Relaxed surfaces of SbNa2Br5 (P-1)

Miller indices refer to the conventional cell with roughly a = 5.9 Å, b = 5.9 Å, c = 14.5 Å, alpha = 87.2°, beta = 98.9°, gamma = 89.3°. A slab's termination, or an adsorbate's site, needn't be the most stable one. Unless it was free, the lattice is the bulk crystal's, which may come from another functional.

A (001) slab (10 Br, 4 Na and 2 Sb atoms), relaxed in r2SCAN+rVV10 with the first 8 atoms held:
16
Lattice="5.8388 0 0 0.0337 5.8465 0 0 0 29.5949" pbc="T T F"
Br 3.492 2.017 13.227
Br 0.58 4.932 13.326
Na 0.573 2.011 13.38
Na 3.502 4.941 13.36
Na 3.482 2 16.235
Na 0.572 4.929 16.215
Br 0.565 2.009 16.269
Br 3.491 4.924 16.368
Br 3.175 1.707 7.434
Sb 3.253 1.784 9.929
Br 0.696 1.991 10.293
Br 3.479 5.07 10.289
Br 3.504 1.871 19.306
Br 0.449 4.95 19.302
Sb 3.73 5.157 19.666
Br 3.808 5.234 22.161

A (001) slab (10 Br, 4 Na and 2 Sb atoms), relaxed in r2SCAN+rVV10 with the first 2 atoms held:
16
Lattice="5.8388 0 0 0.0337 5.8465 0 0 0 26.4682" pbc="T T F"
Br 0.763 2.204 13.088
Br 3.857 5.283 13.38
Br 0.607 2.045 7.132
Na 3.524 2.04 7.479
Na 0.619 4.966 7.479
Br 3.541 4.966 7.63
Br 3.581 1.923 10.493
Br 0.504 5.023 10.494
Sb 3.775 5.202 10.874
Sb 0.844 2.285 15.594
Br 4.116 2.464 15.974
Br 1.039 5.565 15.975
Br 1.079 2.522 18.838
Na 4 2.521 18.989
Na 1.095 5.447 18.989
Br 4.013 5.443 19.337

A (012) slab (30 Br, 12 Na and 6 Sb atoms), relaxed in r2SCAN+rVV10 with the first 28 atoms held:
48
Lattice="5.8388 0 0 2.4315 18.2756 0 0 0 31.6544" pbc="T T F"
Br 5.796 6.3 12.043
Br 5.525 10.097 12.201
Br 5.218 13.881 12.813
Sb 2.682 13.665 13.219
Na 2.438 18.022 13.222
Br 5.36 18.001 13.249
Br 2.944 3.84 13.772
Na 5.866 3.819 13.799
Sb 5.622 8.176 13.802
Br 3.087 7.961 14.208
Br 2.78 11.744 14.82
Br 2.508 15.542 14.978
Na 2.936 1.549 15.531
Br 5.855 1.424 15.62
Br 5.89 5.707 16.034
Na 2.971 5.582 16.123
Br 5.829 9.865 16.677
Br 5.558 13.663 16.835
Br 5.251 17.446 17.447
Br 2.963 3.291 17.883
Na 5.879 3.312 17.855
Sb 2.716 17.231 17.853
Br 2.977 7.406 18.405
Na 5.9 7.385 18.432
Sb 5.655 11.742 18.435
Br 3.12 11.526 18.841
Br 2.813 15.31 19.453
Br 0.111 0.832 19.611
Br 5.685 2.653 7.379
Br 5.518 6.413 7.488
Br 2.904 0.152 9.137
Sb 5.595 4.503 9.109
Na 5.828 0.217 9.201
Br 3.029 4.419 9.563
Br 2.418 16.058 11.011
Na 5.337 16.32 10.978
Na 2.924 2.004 11.427
Br 5.844 2.104 11.423
Br 5.901 5.028 20.231
Na 2.982 5.127 20.227
Br 5.92 9.349 20.643
Na 3.001 9.087 20.676
Br 2.877 2.712 22.091
Sb 6.15 2.628 22.545
Na 5.917 6.915 22.453
Br 3.003 6.98 22.517
Br 0.388 0.719 24.166
Br 6.06 4.478 24.276

A (011) slab (20 Br, 8 Na and 4 Sb atoms), relaxed in r2SCAN+rVV10 with the first 12 atoms held:
32
Lattice="5.8388 0 0 2.3978 15.4223 0 0 0 25.8859" pbc="T T F"
Br 5.89 3.989 11.038
Na 2.971 3.843 11.086
Br 2.78 10.112 11.694
Br 2.963 1.13 12.076
Na 5.879 1.158 12.056
Br 5.829 7.763 12.9
Br 2.508 13.687 12.985
Br 2.977 4.897 13.81
Na 5.9 4.869 13.83
Br 5.558 11.337 14.192
Br 5.889 2.038 14.848
Na 2.969 2.184 14.8
Br 5.779 5.711 7.349
Br 2.949 2.792 8.312
Na 5.871 2.819 8.371
Br 5.583 9.267 8.585
Na 2.941 0.198 9.405
Br 2.419 15.396 9.352
Sb 5.673 6.944 9.558
Br 3.112 6.698 9.94
Br 5.201 12.731 10.382
Sb 2.641 12.442 10.759
Sb 5.697 9.007 15.127
Br 3.137 8.719 15.504
Br 5.226 14.751 15.946
Sb 2.664 14.505 16.328
Na 2.999 5.829 16.481
Br 5.919 6.053 16.534
Br 2.755 12.182 17.3
Na 5.908 3.208 17.515
Br 2.991 3.235 17.574
Br 0.161 0.316 18.537

A (01-1) slab (20 Br, 8 Na and 4 Sb atoms), relaxed in r2SCAN+rVV10 with the first 16 atoms held:
32
Lattice="5.8388 0 0 2.3303 15.8316 0 0 0 28.1662" pbc="T T F"
Br 2.321 15.74 11.998
Na 2.405 9.207 12.157
Br 5.327 9.173 12.152
Br 2.78 2.438 12.759
Na 5.335 11.815 13.321
Br 2.415 11.953 13.388
Sb 2.682 4.763 13.679
Br 5.218 5.223 13.674
Br 5.451 14.635 14.492
Sb 7.986 15.095 14.487
Br 2.414 7.905 14.778
Na 5.333 8.043 14.846
Br 5.558 1.588 15.408
Na 2.425 10.65 16.009
Br 5.341 10.685 16.014
Br 2.508 4.117 16.168
Br 2.662 5 7.297
Br 5.131 7.746 8.148
Sb 2.554 7.321 8.269
Br 2.382 10.313 9.405
Na 5.301 10.42 9.615
Br 5.313 13.028 10.613
Br 2.425 6.549 10.685
Na 2.396 13.043 10.701
Na 2.434 6.814 17.465
Br 2.404 13.309 17.481
Br 5.355 6.829 17.553
Na 5.368 9.438 18.551
Br 2.448 9.545 18.761
Sb 2.275 12.537 19.897
Br 5.537 12.112 20.018
Br 8.007 14.858 20.869
